Relaxed structures: NiAl(110) on TaN-ended Ta2N(10−11) (ε-Fe2N structure)

The metal film is strained to fit the substrate, and the learned potential PET-MAD placed it. DFT then relaxed the substrate's upper half and the film's two nearest planes, with the rest of the film rigid.

The substrate's slab alone (18 N and 36 Ta atoms), relaxed in r2SCAN+rVV10:
54
Lattice="1.9307 4.9132 0 -12.5026 4.9132 0 0 0 28.231" pbc="T T F"
Ta -0.209 1.63 5.5
Ta -5.495 6.543 5.5
Ta -2.83 2.124 5.998
Ta -8.116 7.037 5.998
Ta -5.138 3.947 6.497
Ta -10.424 8.86 6.497
N -10.296 4.065 6.634
N -3.08 4.065 6.634
Ta -8.202 4.128 6.986
Ta -0.985 4.128 6.986
N -6.705 2.659 7.172
N 0.511 2.659 7.172
Ta -10.539 6.01 7.468
Ta -3.323 6.01 7.468
N -8.396 6.125 7.834
N -1.179 6.125 7.834
Ta -0.962 1.324 8.128
Ta -6.248 6.237 8.128
Ta -3.303 3.172 8.697
Ta -8.588 8.086 8.697
Ta -6.253 3.393 9.16
Ta 0.963 3.393 9.16
Ta -8.595 5.267 9.782
Ta -1.378 5.267 9.782
N -1.171 0.46 10.05
N -6.457 5.373 10.05
Ta -11.521 5.484 10.294
Ta -4.304 5.484 10.294
N -10.052 3.951 10.628
N -2.835 3.951 10.628
Ta -1.385 2.418 10.946
Ta -6.67 7.331 10.946
N 0.745 2.496 11.16
N -4.541 7.409 11.16
Ta -4.337 2.642 11.402
Ta -9.623 7.555 11.402
Ta -6.62 4.455 11.96
Ta 0.597 4.455 11.96
Ta -9.734 4.741 12.601
Ta -2.517 4.741 12.601
Ta 0.536 1.647 13.154
Ta -4.749 6.56 13.154
N -9.833 6.674 13.43
N -2.616 6.674 13.43
Ta -2.412 1.762 13.544
Ta -7.698 6.675 13.544
N -6.145 5.206 14.004
N 1.072 5.206 14.004
Ta -4.651 3.685 14.09
Ta -9.937 8.598 14.09
Ta -7.774 3.898 14.406
Ta -0.558 3.898 14.406
N -2.6 3.581 14.55
N -7.886 8.494 14.55

The strained film alone (24 Al and 24 Ni atoms), relaxed in r2SCAN+rVV10:
48
Lattice="1.9307 4.9132 0 -12.5026 4.9132 0 0 0 28.231" pbc="T T F"
Al -2.458 1.103 16.513
Al 0.27 1.922 16.513
Al -8.709 3.56 16.513
Al -5.982 4.379 16.513
Al -3.254 5.197 16.513
Al -9.506 7.654 16.513
Ni -4.22 2.741 16.686
Ni -1.492 3.56 16.685
Ni 1.235 4.378 16.685
Ni -10.471 5.197 16.685
Ni -7.744 6.016 16.685
Ni -5.016 6.835 16.685
Ni -1.094 1.512 18.611
Al -5.583 2.331 18.591
Al -2.856 3.15 18.591
Ni -7.345 3.968 18.611
Al -0.129 3.968 18.591
Al -11.835 4.787 18.591
Ni -4.618 4.787 18.611
Al -9.107 5.606 18.591
Ni -1.89 5.606 18.611
Al -6.38 6.425 18.591
Ni -10.869 7.244 18.611
Ni -8.142 8.063 18.611
Al -2.457 1.102 20.599
Al 0.27 1.921 20.599
Ni -4.219 2.74 20.599
Al -8.708 3.559 20.599
Ni -1.492 3.559 20.599
Al -5.981 4.378 20.599
Ni 1.235 4.378 20.599
Ni -10.47 5.196 20.599
Al -3.254 5.196 20.599
Ni -7.743 6.015 20.599
Ni -5.016 6.834 20.599
Al -9.505 7.653 20.599
Ni -1.094 1.512 22.62
Al -5.583 2.33 22.62
Al -2.855 3.149 22.62
Ni -7.345 3.968 22.62
Al -0.128 3.968 22.62
Al -11.834 4.787 22.62
Ni -4.617 4.787 22.62
Al -9.107 5.606 22.62
Ni -1.89 5.606 22.62
Al -6.379 6.425 22.62
Ni -10.869 7.244 22.62
Ni -8.141 8.062 22.62
